Relaxed surfaces of N9Zr8In2 (P-6m2)

Miller indices refer to the conventional cell with roughly a = 3.2 Å, c = 28.7 Å. A slab's termination, or an adsorbate's site, needn't be the most stable one. Unless it was free, the lattice is the bulk crystal's, which may come from another functional.

A (0001) slab (2 In, 9 N and 8 Zr atoms), relaxed in r2SCAN:
19
Lattice="3.2342 0 0 -1.6171 2.8009 0 0 0 40.7203" pbc="T T F"
In 0 0 7.494
N 0 0 9.715
Zr 0 1.867 10.735
N 1.617 0.934 12.149
Zr 0 0 13.467
N 0 1.867 14.884
Zr 0 0 16.339
N 1.617 0.934 17.623
Zr 0 1.867 18.914
N 0 0 20.36
Zr 0 1.867 21.806
N 1.617 0.934 23.097
Zr 0 0 24.381
N 0 1.867 25.836
Zr 0 0 27.253
N 1.617 0.934 28.572
Zr 0 1.867 29.985
N 0 0 31.005
In 0 0 33.227
